Relaxed surfaces of LaAg2Al3 (P6/mmm)

Miller indices refer to the conventional cell with roughly a = 5.6 Å, c = 4.4 Å. A slab's termination, or an adsorbate's site, needn't be the most stable one. Unless it was free, the lattice is the bulk crystal's, which may come from another functional.

A (10-10) slab (4 Ag, 6 Al and 2 La atoms), relaxed in r2SCAN with the first 6 atoms held:
12
Lattice="4.3927 0 0 0 5.5949 0 0 0 23.7156" pbc="T T F"
La 0 0 6.642
Al 2.196 2.797 6.564
Ag 0 2.797 8.187
Al 2.196 1.399 8.993
Al 2.196 4.196 8.993
Ag 0 0 9.8
La 0 2.797 11.445
Al 2.196 0 11.484
Ag 0 0 13.581
Al 2.196 1.435 13.806
Al 2.196 4.16 13.806
Ag 0 2.797 14.537

A (10-10) slab with CO2H added as an adsorbate (8 Ag, 12 Al, 1 C, 1 H, 4 La and 2 O atoms), relaxed in r2SCAN with the first 12 atoms held:
28
Lattice="4.3927 5.5949 0 -4.3927 5.5949 0 0 0 23.7156" pbc="T T F"
Ag 0 2.797 6.715
Ag 0 8.392 6.715
Al -2.196 4.161 7.457
Al 2.196 4.161 7.457
Al -2.196 7.029 7.457
Al 2.196 7.029 7.457
Ag 0 0 7.69
Ag 0 5.595 7.69
La 0 2.797 9.8
Al -2.196 5.595 9.8
Al 2.196 5.595 9.8
La 0 8.392 9.8
Ag -4.387 5.593 11.516
Ag -0.005 5.595 11.491
Al 2.195 6.985 12.189
Al -2.194 4.203 12.27
Al 2.196 4.213 12.348
Al -2.193 6.979 12.33
Ag -0.02 2.776 13.094
Ag 0.026 8.383 13.09
La -0.029 5.561 14.685
Al 2.209 8.296 14.673
Al -2.194 8.392 14.74
La -4.348 5.553 14.756
C -2.305 4.034 16.174
O -3.357 4.536 16.679
O -1.118 4.504 16.807
H -1.419 5.071 17.539

A (10-10) slab with CO2H added as an adsorbate (8 Ag, 12 Al, 1 C, 1 H, 4 La and 2 O atoms), relaxed in r2SCAN with the first 12 atoms held:
28
Lattice="4.3927 5.5949 0 -4.3927 5.5949 0 0 0 23.7156" pbc="T T F"
Ag 0 2.797 6.715
Ag 0 8.392 6.715
Al -2.196 4.161 7.457
Al 2.196 4.161 7.457
Al -2.196 7.029 7.457
Al 2.196 7.029 7.457
Ag 0 0 7.69
Ag 0 5.595 7.69
La 0 2.797 9.8
Al -2.196 5.595 9.8
Al 2.196 5.595 9.8
La 0 8.392 9.8
Ag 0.006 5.583 11.518
Ag 4.381 5.59 11.483
Al -2.201 4.185 12.149
Al 2.193 4.21 12.344
Al -2.2 6.96 12.295
Al 2.195 7 12.274
Ag -0.039 2.802 13.111
Ag 0.016 8.401 13.082
Al -2.226 3.113 14.714
La 4.331 5.644 14.705
Al -2.184 8.245 14.693
La 0.084 5.582 14.763
C 1.817 7.251 16.029
O 2.389 6.095 16.104
H 0.141 8.018 16.66
O 0.676 7.219 16.835

A (10-10) slab with CO2H added as an adsorbate (8 Ag, 12 Al, 1 C, 1 H, 4 La and 2 O atoms), relaxed in r2SCAN with the first 12 atoms held:
28
Lattice="4.3927 5.5949 0 -4.3927 5.5949 0 0 0 23.7156" pbc="T T F"
Ag 0 2.797 6.715
Ag 0 8.392 6.715
Al -2.196 4.161 7.457
Al 2.196 4.161 7.457
Al -2.196 7.029 7.457
Al 2.196 7.029 7.457
Ag 0 0 7.69
Ag 0 5.595 7.69
La 0 2.797 9.8
Al -2.196 5.595 9.8
Al 2.196 5.595 9.8
La 0 8.392 9.8
Ag -4.37 5.596 11.474
Ag -0.023 5.596 11.474
Al 2.196 4.203 12.19
Al 2.196 6.988 12.192
Al -2.196 4.209 12.331
Al -2.196 6.981 12.331
Ag 0 2.796 13.065
Ag 0 8.391 13.065
Al 2.196 2.988 14.625
Al 2.196 8.207 14.626
La 0 5.592 14.757
La 0 11.187 14.757
O -3.312 5.602 16.889
O -1.08 5.602 16.889
C -2.196 5.617 17.464
H -2.196 5.644 18.564

A (10-10) slab with CO2H added as an adsorbate (8 Ag, 12 Al, 1 C, 1 H, 4 La and 2 O atoms), relaxed in r2SCAN with the first 12 atoms held:
28
Lattice="4.3927 5.5949 0 -4.3927 5.5949 0 0 0 23.7156" pbc="T T F"
Ag 0 2.797 6.715
Ag 0 8.392 6.715
Al -2.196 4.161 7.457
Al 2.196 4.161 7.457
Al -2.196 7.029 7.457
Al 2.196 7.029 7.457
Ag 0 0 7.69
Ag 0 5.595 7.69
La 0 2.797 9.8
Al -2.196 5.595 9.8
Al 2.196 5.595 9.8
La 0 8.392 9.8
Ag -4.383 5.595 11.531
Ag -0.012 5.595 11.549
Al -2.2 4.149 12.202
Al 2.197 4.181 12.178
Al -2.2 7.041 12.201
Al 2.198 7.009 12.178
Ag -0.001 2.806 13.171
Ag -0.001 8.386 13.169
Al 2.186 2.8 14.822
La -4.384 5.594 14.757
La -0.078 5.597 14.81
Al 2.184 8.388 14.823
O -2.414 4.44 15.71
O -2.405 6.741 15.703
C -1.875 5.589 16.435
H -2.286 5.595 17.448
